Relaxed structures from a DFT study of an O vacancy near the interface of amorphous HfO2 on monolayer MoS2

They can include metastable forms and reference structures, such as a clean host or a free molecule. Learned potentials proposed many of the starting structures, and made any amorphous part.

A periodic cell (H8Hf46Mo16O95S32, charge +2), relaxed in r2SCAN+rVV10:
197
Lattice="12.6898 0 0 0 10.9897 0 0 0 19.6023" pbc="T T T"
S 1.362 1.42 1.529
S 4.519 1.426 1.536
S 7.689 1.422 1.512
S 10.887 1.432 1.541
S 9.301 4.148 1.52
S 6.105 4.162 1.52
S 12.474 4.155 1.521
S 1.371 6.911 1.512
S 4.508 6.934 1.548
S 7.69 6.915 1.493
S 10.885 6.898 1.479
S 2.958 9.677 1.519
S 6.105 9.682 1.54
S 9.296 9.698 1.505
S 12.488 9.676 1.485
S 2.943 4.165 1.554
Mo 9.284 6 3.043
Mo 10.895 8.741 3.022
Mo 2.939 0.507 3.094
Mo 6.113 0.512 3.094
Mo 9.281 0.518 3.074
Mo 12.467 0.494 3.081
Mo 1.358 3.247 3.099
Mo 4.533 3.253 3.097
Mo 7.701 3.255 3.068
Mo 10.884 3.261 3.094
Mo 2.944 6.001 3.096
Mo 6.116 6.004 3.068
Mo 12.47 5.998 3.062
Mo 1.368 8.744 3.06
Mo 7.699 8.746 3.052
Mo 4.532 8.758 3.096
S 1.337 1.406 4.634
S 7.698 1.433 4.641
S 6.129 4.181 4.631
S 9.281 4.187 4.627
S 12.464 4.188 4.645
S 1.357 6.92 4.633
S 4.544 6.919 4.641
S 7.709 6.923 4.608
S 10.861 6.918 4.58
S 9.303 9.633 4.565
S 12.467 9.632 4.596
S 2.936 9.658 4.644
S 6.135 9.661 4.647
S 4.524 1.421 4.656
S 10.862 1.417 4.651
S 2.955 4.169 4.663
H 9.079 10.046 6.685
H 11.381 7.388 6.816
H 9.004 3.404 7.146
H 6.331 5.395 7.345
O 12.199 7.492 7.324
O 12.012 10.758 7.312
O 2.215 1.735 7.354
O 9.225 10.707 7.374
O 6.666 6.282 7.543
Hf 10.713 1.201 7.56
O 12.054 2.582 7.64
O 1.6 4.734 7.587
O 3.595 6.608 7.592
O 4.4 9.694 7.745
O 5.334 3.837 7.803
O 8.937 2.809 7.915
O 1.967 9.778 7.986
O 5.276 1.037 8.123
Hf 3.301 0.427 8.23
Hf 3.672 4.773 8.296
Hf 12.682 9.277 8.341
Hf 1.11 3.011 8.379
O 11.028 5.027 8.381
O 7.643 8.89 8.481
Hf 6.662 2.576 8.625
Hf 0.08 5.866 8.612
Hf 3.269 8.205 8.625
Hf 6.079 10.125 8.756
O 1.29 7.547 9.096
O 7.536 0.62 9.227
Hf 7.213 6.952 9.265
O 10.776 8.822 9.403
Hf 9.158 10.015 9.419
O 10.49 0.706 9.458
O 2.936 3.188 9.542
O 9.136 6.426 9.45
O 7.481 4.442 9.55
Hf 9.623 4.397 9.643
O 5.321 8.062 9.559
O 0.583 4.277 9.933
O 2.918 0.315 10.207
O 3.713 5.553 10.165
O 0.44 9.867 10.266
O 5.957 2.52 10.458
O 12.217 6.57 10.49
O 11.137 3.187 10.627
O 5.676 10.629 10.638
O 3.067 8.364 10.743
O 8.474 8.536 10.866
O 8.549 2.639 10.959
Hf 10.227 7.345 10.972
O 6.482 6.216 11.122
Hf 0.831 8.051 11.184
Hf 10.291 1.566 11.341
Hf 4.62 6.993 11.316
O 8.881 10.923 11.318
Hf 1.142 0.475 11.365
Hf 7.1 1.038 11.38
O 10.266 5.337 11.402
Hf 2.939 3.991 11.476
Hf 6.827 4.141 11.553
Hf 12.203 4.686 11.701
Hf 4.04 10.204 11.751
O 1.528 5.396 11.99
O 1.749 2.312 12.056
O 11.651 8.334 12.132
O 12.024 0.742 12.234
O 4.874 4.224 12.274
O 5.189 8.66 12.463
O 2.034 10.221 12.483
Hf 8.278 9.293 12.776
O 4.469 0.596 13.004
O 6.855 2.397 12.99
O 8.179 4.658 13.014
O 9.307 7.387 12.995
O 1.501 7.887 13.021
O 3.758 6.572 13.134
O 7.054 10.832 13.094
O 9.791 1.685 13.308
O 12.293 3.554 13.391
O 12.174 6.134 13.611
O 9.95 9.834 13.559
O 2.793 3.997 13.679
Hf 1.8 6.072 13.996
Hf 11.059 7.936 14.101
Hf 11.161 0.362 14.192
Hf 1.313 2.602 14.178
O 6.007 5.973 14.181
Hf 8.517 3.004 14.293
Hf 5.045 7.79 14.338
Hf 5.869 0.865 14.411
Hf 8.049 6.275 14.382
O 7.192 8.31 14.37
Hf 1.59 9.425 14.435
Hf 4.65 4.468 14.468
O 1.676 0.529 14.649
O 12.245 9.588 14.575
O 3.544 9.094 14.853
O 4.776 2.478 15.116
O 9.982 6.149 15.133
Hf 11.552 4.769 15.176
O 0.933 4.559 15.318
O 12.433 1.764 15.376
O 1.357 7.524 15.377
O 7.494 1.752 15.503
O 10.165 3.264 15.471
O 7.772 4.517 15.487
O 3.42 5.809 15.472
O 5.714 10.273 15.621
O 10.156 0.543 15.842
O 9.924 8.702 15.885
O 2.245 2.582 16.111
O 11.974 6.584 16.354
O 5.244 7.792 16.357
O 7.849 6.918 16.456
O 5.275 4.49 16.582
Hf 7.087 8.882 16.598
O 1.619 9.665 16.645
Hf 1.258 0.715 16.729
Hf 3.894 9.503 16.861
Hf 11.204 2.093 17.07
Hf 4.227 2.444 17.09
Hf 10.155 7.098 17.114
O 11.82 4.103 17.159
O 8.075 10.518 17.152
O 3.327 0.519 17.286
Hf 1.213 3.981 17.302
Hf 7.195 5.061 17.324
Hf 0.803 7.724 17.258
O 12.058 0.113 17.416
Hf 3.791 5.98 17.448
Hf 10.244 10.177 17.389
Hf 7.736 1.538 17.488
O 1.602 5.922 17.845
O 3.055 7.906 17.794
O 5.795 1.555 17.902
O 0.522 2.212 18.019
O 3.238 3.992 18.037
O 11.589 8.44 17.952
O 7.834 3.421 18.107
O 5.652 9.44 18.127
O 9.731 1.255 18.215
O 9.146 5.653 18.227
O 8.92 8.495 18.244
O 5.662 6.068 18.497
H 5.844 10.299 18.535
H 9.516 4.878 18.668
H 5.824 6.827 19.071
H 8.777 8.302 19.177

A periodic cell (H8Hf46Mo16O95S32, charge +1, net moment 1 μB), relaxed in r2SCAN+rVV10:
197
Lattice="12.6898 0 0 0 10.9897 0 0 0 19.6023" pbc="T T T"
S 1.341 1.388 1.539
S 4.495 1.394 1.543
S 7.667 1.39 1.513
S 10.867 1.398 1.544
S 6.079 4.131 1.523
S 9.279 4.118 1.52
S 12.455 4.123 1.528
S 1.35 6.878 1.52
S 7.668 6.883 1.497
S 10.866 6.867 1.484
S 2.936 9.645 1.527
S 6.082 9.647 1.544
S 12.467 9.643 1.493
S 9.275 9.663 1.514
S 2.918 4.13 1.563
S 4.484 6.899 1.554
Mo 9.263 5.969 3.046
Mo 10.875 8.708 3.03
Mo 2.916 0.474 3.103
Mo 6.091 0.479 3.096
Mo 9.259 0.486 3.077
Mo 12.446 0.461 3.088
Mo 1.335 3.213 3.111
Mo 4.51 3.221 3.104
Mo 7.678 3.224 3.068
Mo 10.862 3.23 3.096
Mo 2.922 5.967 3.105
Mo 6.094 5.972 3.073
Mo 12.448 5.965 3.069
Mo 1.346 8.711 3.068
Mo 4.51 8.724 3.101
Mo 7.677 8.713 3.058
S 1.315 1.372 4.65
S 7.676 1.402 4.642
S 10.837 1.386 4.649
S 6.109 4.149 4.636
S 9.259 4.156 4.628
S 1.335 6.886 4.642
S 4.523 6.885 4.649
S 7.689 6.89 4.612
S 10.839 6.885 4.588
S 9.282 9.602 4.571
S 12.446 9.599 4.604
S 4.505 1.388 4.663
S 2.931 4.136 4.674
S 12.44 4.155 4.653
S 2.915 9.623 4.651
S 6.113 9.629 4.652
H 9.055 10.056 6.684
H 11.308 7.356 6.919
H 8.982 3.41 7.144
O 12.169 7.468 7.344
O 11.958 10.721 7.282
O 2.264 1.815 7.352
H 6.275 5.399 7.363
O 9.181 10.733 7.361
O 12.051 2.576 7.545
O 6.675 6.27 7.518
Hf 10.703 1.198 7.552
O 3.582 6.578 7.604
O 1.581 4.663 7.678
O 4.385 9.694 7.74
O 5.302 3.827 7.797
O 8.916 2.812 7.91
O 1.947 9.77 7.952
O 5.252 1.031 8.137
Hf 3.264 0.426 8.23
Hf 3.601 4.721 8.31
Hf 12.668 9.268 8.338
O 11.031 5.006 8.384
Hf 1.035 2.852 8.503
O 7.62 8.896 8.478
Hf 6.63 2.58 8.625
Hf 0.108 5.82 8.617
Hf 3.26 8.191 8.61
Hf 6.049 10.127 8.78
O 1.288 7.537 9.078
O 7.514 0.628 9.231
Hf 7.198 6.944 9.249
O 10.457 0.716 9.445
O 9.129 6.443 9.43
O 10.748 8.836 9.389
Hf 9.129 10.029 9.412
O 7.462 4.457 9.542
O 5.311 8.05 9.544
O 2.957 3.179 9.602
Hf 9.612 4.413 9.637
O 0.584 4.283 9.981
O 3.013 0.259 10.21
O 3.691 5.56 10.173
O 0.429 9.84 10.253
O 5.944 2.529 10.465
O 12.215 6.584 10.487
O 11.11 3.216 10.621
O 3.061 8.352 10.73
O 5.699 10.598 10.675
O 8.468 8.548 10.864
O 8.533 2.655 10.956
Hf 10.227 7.364 10.953
O 6.477 6.223 11.116
Hf 1.104 0.574 11.223
Hf 0.844 8.064 11.169
Hf 10.283 1.583 11.32
Hf 4.611 7.001 11.303
O 8.869 10.936 11.316
Hf 7.08 1.04 11.381
O 10.249 5.363 11.396
Hf 2.936 4.002 11.485
Hf 6.825 4.149 11.549
Hf 12.192 4.712 11.704
Hf 3.991 10.223 11.767
O 1.516 5.41 12.013
O 1.776 2.312 12.104
O 11.645 8.345 12.126
O 12.022 0.771 12.202
O 4.88 4.232 12.288
O 2.004 10.265 12.43
O 5.174 8.661 12.463
Hf 8.277 9.312 12.768
O 4.49 0.628 12.996
O 6.859 2.413 12.996
O 8.176 4.678 13.016
O 9.303 7.409 12.997
O 1.514 7.906 13.008
O 3.761 6.567 13.135
O 7.071 10.854 13.117
O 9.793 1.711 13.294
O 12.292 3.574 13.397
O 9.953 9.858 13.546
O 12.172 6.159 13.619
O 2.796 4.024 13.7
Hf 1.8 6.095 13.995
Hf 11.065 7.963 14.081
Hf 11.169 0.387 14.161
Hf 1.324 2.614 14.169
O 6.015 5.991 14.189
Hf 8.521 3.024 14.284
Hf 5.035 7.799 14.325
Hf 5.869 0.892 14.406
Hf 8.053 6.298 14.379
O 7.189 8.332 14.372
Hf 1.597 9.471 14.382
Hf 4.65 4.492 14.462
O 12.253 9.62 14.557
O 1.708 0.554 14.657
O 3.541 9.113 14.838
O 4.782 2.506 15.123
O 9.987 6.17 15.134
Hf 11.558 4.79 15.174
O 0.935 4.585 15.323
O 12.444 1.768 15.367
O 1.343 7.562 15.36
O 7.5 1.781 15.507
O 10.172 3.279 15.466
O 7.787 4.539 15.491
O 3.428 5.847 15.476
O 5.706 10.305 15.625
O 10.17 0.558 15.824
O 9.933 8.723 15.874
O 2.254 2.605 16.116
O 11.98 6.584 16.375
O 5.242 7.821 16.353
O 7.85 6.945 16.457
O 5.28 4.516 16.589
Hf 7.078 8.909 16.583
O 1.629 9.69 16.637
Hf 1.267 0.732 16.723
Hf 3.889 9.528 16.845
Hf 11.213 2.107 17.056
Hf 4.23 2.469 17.091
Hf 10.162 7.121 17.105
O 8.076 10.541 17.146
O 11.824 4.113 17.159
Hf 0.811 7.751 17.24
O 3.334 0.543 17.292
Hf 1.218 4.003 17.298
Hf 7.197 5.086 17.319
O 12.063 0.135 17.418
Hf 3.796 6.007 17.447
Hf 10.251 10.197 17.366
Hf 7.739 1.563 17.483
O 1.612 5.946 17.841
O 3.058 7.932 17.794
O 5.799 1.578 17.91
O 11.598 8.469 17.938
O 0.531 2.231 18.017
O 3.244 4.017 18.043
O 7.83 3.447 18.114
O 5.648 9.472 18.123
O 9.734 1.282 18.202
O 9.154 5.675 18.225
O 8.936 8.52 18.239
O 5.67 6.105 18.5
H 5.836 10.344 18.504
H 9.526 4.889 18.644
H 5.837 6.889 19.038
H 8.806 8.342 19.177

A periodic cell (H8Hf46Mo16O95S32), relaxed in r2SCAN+rVV10:
197
Lattice="12.6898 0 0 0 10.9897 0 0 0 19.6023" pbc="T T T"
S 1.351 1.413 1.541
S 4.503 1.421 1.546
S 7.674 1.414 1.514
S 9.289 4.139 1.525
S 12.465 4.144 1.531
S 6.088 4.154 1.528
S 1.359 6.901 1.52
S 7.677 6.906 1.498
S 10.876 6.887 1.485
S 2.946 9.671 1.527
S 6.091 9.675 1.545
S 9.285 9.684 1.512
S 12.478 9.667 1.491
S 10.877 1.421 1.551
S 2.927 4.154 1.566
S 4.493 6.926 1.555
Mo 9.272 5.99 3.046
Mo 10.887 8.729 3.025
Mo 2.923 0.5 3.103
Mo 6.099 0.505 3.096
Mo 9.262 0.509 3.075
Mo 12.458 0.482 3.087
Mo 1.344 3.236 3.112
Mo 4.517 3.247 3.107
Mo 7.686 3.246 3.07
Mo 10.871 3.255 3.099
Mo 2.932 5.991 3.103
Mo 6.101 5.995 3.072
Mo 12.458 5.987 3.068
Mo 1.357 8.735 3.064
Mo 7.682 8.737 3.054
Mo 4.519 8.751 3.099
S 1.324 1.395 4.646
S 7.683 1.426 4.641
S 10.843 1.406 4.65
S 6.118 4.174 4.635
S 9.267 4.178 4.628
S 1.345 6.911 4.636
S 4.532 6.912 4.644
S 7.698 6.914 4.607
S 10.85 6.908 4.583
S 2.924 9.648 4.646
S 9.292 9.622 4.562
S 12.457 9.62 4.597
S 6.122 9.654 4.648
S 4.513 1.413 4.662
S 2.941 4.162 4.673
S 12.45 4.18 4.652
H 9.034 10.064 6.665
H 11.36 7.361 6.851
H 8.965 3.403 7.133
O 2.283 1.849 7.342
O 12.183 7.469 7.348
O 11.94 10.706 7.279
H 6.267 5.4 7.354
O 9.164 10.726 7.358
Hf 10.695 1.189 7.525
O 12.04 2.568 7.544
O 6.666 6.268 7.526
O 3.587 6.576 7.617
O 1.579 4.665 7.686
O 5.296 3.823 7.798
O 4.366 9.7 7.758
O 8.904 2.816 7.908
O 1.935 9.767 7.96
Hf 3.231 0.435 8.246
O 5.23 1.033 8.162
Hf 3.588 4.709 8.304
Hf 12.664 9.269 8.345
O 11.028 5 8.382
Hf 1.021 2.827 8.505
O 7.601 8.897 8.482
Hf 6.617 2.576 8.625
Hf 0.107 5.813 8.609
Hf 3.255 8.187 8.617
Hf 6.031 10.133 8.79
O 1.286 7.527 9.086
O 7.503 0.628 9.231
Hf 7.19 6.947 9.25
O 10.432 0.717 9.427
O 9.121 6.436 9.425
O 10.737 8.833 9.393
Hf 9.117 10.026 9.402
O 7.455 4.449 9.546
O 2.963 3.175 9.61
Hf 9.604 4.406 9.626
O 5.302 8.045 9.553
O 0.584 4.274 9.982
O 3.041 0.236 10.232
O 3.684 5.554 10.174
O 0.427 9.817 10.269
O 5.941 2.524 10.472
O 12.207 6.574 10.483
O 11.101 3.214 10.614
O 3.057 8.337 10.74
O 5.71 10.583 10.694
Hf 10.22 7.358 10.947
O 8.459 8.538 10.862
O 8.53 2.647 10.957
O 6.476 6.217 11.118
Hf 1.11 0.572 11.203
Hf 0.845 8.045 11.171
Hf 10.285 1.573 11.303
Hf 4.607 6.989 11.305
O 8.864 10.927 11.311
Hf 7.079 1.036 11.384
O 10.242 5.357 11.392
Hf 2.93 3.998 11.479
Hf 6.824 4.143 11.548
Hf 12.186 4.704 11.695
Hf 3.987 10.21 11.783
O 1.509 5.409 12.013
O 1.779 2.302 12.108
O 11.639 8.329 12.125
O 12.021 0.768 12.188
O 4.876 4.229 12.287
O 2.007 10.252 12.435
O 5.182 8.644 12.468
Hf 8.27 9.303 12.765
O 4.493 0.619 13.008
O 6.856 2.409 13.001
O 8.176 4.671 13.017
O 9.297 7.401 12.996
O 1.51 7.895 13.014
O 3.758 6.559 13.14
O 7.079 10.853 13.127
O 9.791 1.704 13.284
O 12.293 3.571 13.393
O 9.949 9.851 13.538
O 12.17 6.154 13.627
O 2.791 4.02 13.701
Hf 1.795 6.087 13.998
Hf 11.168 0.382 14.147
Hf 11.06 7.958 14.076
Hf 1.323 2.605 14.163
O 6.015 5.982 14.188
Hf 8.521 3.014 14.281
Hf 5.034 7.788 14.327
Hf 5.87 0.883 14.413
Hf 8.053 6.29 14.382
O 7.188 8.323 14.376
Hf 1.596 9.465 14.379
Hf 4.646 4.486 14.46
O 12.251 9.616 14.546
O 1.712 0.546 14.657
O 3.537 9.099 14.841
O 4.781 2.501 15.12
O 9.988 6.165 15.136
Hf 11.556 4.782 15.176
O 0.933 4.577 15.324
O 12.443 1.759 15.357
O 1.332 7.554 15.364
O 7.502 1.776 15.511
O 10.174 3.269 15.459
O 7.79 4.531 15.491
O 3.425 5.841 15.478
O 5.7 10.293 15.627
O 10.173 0.547 15.813
O 9.938 8.712 15.868
O 2.252 2.599 16.112
O 11.98 6.563 16.397
O 5.239 7.809 16.356
O 7.851 6.935 16.458
O 5.281 4.51 16.582
Hf 7.074 8.895 16.592
O 1.628 9.682 16.638
Hf 1.267 0.724 16.719
Hf 3.887 9.519 16.847
Hf 11.213 2.094 17.049
Hf 4.228 2.463 17.089
Hf 10.163 7.115 17.109
O 8.074 10.531 17.131
O 11.823 4.096 17.156
Hf 0.812 7.741 17.247
O 3.334 0.535 17.286
Hf 1.217 3.994 17.299
Hf 7.201 5.074 17.321
O 12.063 0.126 17.408
Hf 10.251 10.19 17.36
Hf 7.736 1.55 17.489
Hf 3.797 6 17.451
O 1.615 5.936 17.84
O 3.053 7.923 17.79
O 5.795 1.571 17.902
O 11.596 8.469 17.931
O 0.531 2.219 18.01
O 3.244 4.008 18.037
O 7.835 3.433 18.107
O 5.645 9.458 18.124
O 9.734 1.265 18.19
O 9.155 5.664 18.218
O 8.933 8.516 18.235
O 5.671 6.078 18.496
H 5.832 10.314 18.538
H 9.523 4.9 18.68
H 5.833 6.791 19.125
H 8.807 8.366 19.179

A periodic cell (H8Hf46Mo16O95S32, charge +2), relaxed in HSE06+D3(BJ):
197
Lattice="12.6898 0 0 0 10.9897 0 0 0 19.6023" pbc="T T T"
S 1.312 1.405 1.545
S 4.476 1.411 1.549
S 7.649 1.409 1.538
S 6.065 4.148 1.54
S 9.256 4.141 1.546
S 12.424 4.145 1.542
S 1.321 6.898 1.528
S 7.65 6.904 1.521
S 10.838 6.889 1.512
S 2.91 9.663 1.533
S 9.247 9.68 1.541
S 12.435 9.665 1.512
S 10.838 1.419 1.569
S 2.896 4.149 1.562
S 4.467 6.92 1.56
S 6.063 9.666 1.555
Mo 10.849 8.73 3.036
Mo 2.893 0.494 3.085
Mo 6.067 0.498 3.089
Mo 9.236 0.505 3.083
Mo 12.423 0.483 3.084
Mo 1.312 3.234 3.092
Mo 4.487 3.24 3.087
Mo 7.656 3.242 3.071
Mo 10.838 3.251 3.098
Mo 2.899 5.987 3.084
Mo 6.071 5.99 3.068
Mo 9.239 5.99 3.055
Mo 12.425 5.986 3.064
Mo 1.322 8.732 3.056
Mo 4.485 8.745 3.087
Mo 7.65 8.732 3.06
S 1.3 1.396 4.612
S 4.478 1.409 4.626
S 7.647 1.419 4.622
S 10.821 1.406 4.632
S 2.909 4.156 4.628
S 6.077 4.166 4.608
S 9.235 4.173 4.613
S 12.425 4.175 4.622
S 1.318 6.907 4.605
S 4.493 6.905 4.613
S 7.659 6.908 4.595
S 10.822 6.906 4.573
S 2.891 9.646 4.614
S 6.081 9.648 4.623
S 9.253 9.621 4.559
S 12.428 9.622 4.58
H 9.099 10.055 6.676
H 11.419 7.403 6.78
H 8.993 3.408 7.128
O 12.217 7.512 7.309
O 12.003 10.764 7.299
O 2.213 1.75 7.363
H 6.334 5.407 7.368
O 9.226 10.708 7.371
O 6.705 6.281 7.544
Hf 10.711 1.205 7.55
O 12.049 2.583 7.637
O 1.602 4.757 7.594
O 3.597 6.614 7.625
O 5.335 3.859 7.827
O 4.4 9.717 7.757
O 8.932 2.817 7.894
O 1.97 9.8 7.981
O 5.279 1.052 8.124
Hf 3.301 0.446 8.232
Hf 3.669 4.782 8.322
Hf 12.684 9.296 8.335
Hf 1.101 3.034 8.366
O 11.028 5.06 8.377
O 7.644 8.909 8.495
Hf 6.666 2.595 8.632
Hf 0.081 5.889 8.616
Hf 3.266 8.228 8.621
Hf 6.084 10.15 8.755
O 1.282 7.58 9.097
O 7.537 0.63 9.229
Hf 7.22 6.972 9.263
O 10.488 0.715 9.449
O 10.786 8.828 9.399
Hf 9.169 10.023 9.418
O 9.133 6.434 9.464
O 2.91 3.203 9.551
O 7.504 4.426 9.56
Hf 9.639 4.414 9.641
O 5.326 8.066 9.553
O 0.552 4.291 9.91
O 2.926 0.323 10.211
O 3.731 5.533 10.195
O 0.445 9.897 10.259
O 5.972 2.527 10.466
O 12.243 6.584 10.503
O 11.13 3.198 10.636
O 5.682 10.632 10.636
O 3.079 8.369 10.728
O 8.5 8.547 10.871
O 8.554 2.634 10.976
Hf 10.243 7.352 10.968
O 6.479 6.213 11.104
Hf 0.836 8.086 11.183
Hf 10.295 1.572 11.338
Hf 4.628 7.006 11.305
O 8.89 10.928 11.315
Hf 1.158 0.482 11.376
Hf 7.11 1.042 11.381
O 10.285 5.352 11.393
Hf 2.978 3.976 11.504
Hf 6.847 4.14 11.563
Hf 12.217 4.692 11.702
Hf 4.053 10.214 11.755
O 1.544 5.349 12.002
O 1.776 2.305 12.073
O 11.662 8.346 12.125
O 12.035 0.757 12.224
O 4.906 4.203 12.301
O 5.182 8.659 12.464
O 2.045 10.206 12.472
Hf 8.299 9.3 12.777
O 4.495 0.603 12.998
O 6.88 2.392 12.998
O 8.191 4.662 13.026
O 9.322 7.398 12.996
O 1.521 7.874 13.007
O 3.782 6.558 13.126
O 7.066 10.83 13.086
O 9.811 1.691 13.305
O 12.315 3.561 13.391
O 12.191 6.138 13.618
O 9.965 9.84 13.559
O 2.821 3.991 13.691
Hf 1.817 6.066 13.99
Hf 11.072 7.95 14.088
Hf 11.181 0.368 14.181
Hf 1.328 2.605 14.181
O 6.03 5.977 14.189
Hf 8.542 3.01 14.297
Hf 5.057 7.782 14.332
Hf 5.893 0.874 14.405
Hf 8.072 6.282 14.395
O 7.206 8.311 14.365
Hf 1.606 9.415 14.429
Hf 4.672 4.474 14.476
O 12.267 9.598 14.542
O 1.686 0.52 14.642
O 3.558 9.084 14.848
O 4.802 2.479 15.126
O 10.013 6.171 15.137
Hf 11.576 4.776 15.181
O 0.955 4.55 15.315
O 12.454 1.759 15.369
O 1.343 7.521 15.364
O 7.516 1.758 15.503
O 10.191 3.272 15.461
O 7.804 4.531 15.495
O 3.439 5.82 15.467
O 5.73 10.28 15.612
O 10.186 0.544 15.835
O 9.993 8.7 15.883
O 2.261 2.569 16.107
O 12.001 6.532 16.411
O 5.254 7.805 16.352
O 7.866 6.939 16.465
O 5.293 4.502 16.579
Hf 7.079 8.897 16.593
O 1.641 9.656 16.633
Hf 1.28 0.707 16.718
Hf 3.901 9.491 16.855
Hf 11.232 2.081 17.062
Hf 4.245 2.426 17.091
Hf 10.193 7.105 17.124
O 8.098 10.512 17.142
O 11.849 4.073 17.154
O 3.342 0.511 17.282
Hf 1.234 3.967 17.299
Hf 7.217 5.068 17.328
Hf 0.83 7.705 17.258
O 12.08 0.114 17.411
Hf 3.806 5.965 17.447
Hf 10.272 10.178 17.375
Hf 7.758 1.536 17.486
O 1.639 5.903 17.848
O 3.064 7.895 17.787
O 5.816 1.546 17.902
O 11.639 8.434 17.949
O 0.553 2.197 18.012
O 3.259 3.975 18.027
O 7.84 3.42 18.099
O 5.656 9.469 18.119
O 9.749 1.251 18.201
O 9.166 5.654 18.224
O 8.993 8.513 18.257
O 5.672 6.052 18.504
H 5.83 10.343 18.49
H 9.53 4.884 18.668
H 5.827 6.76 19.133
H 8.876 8.375 19.199
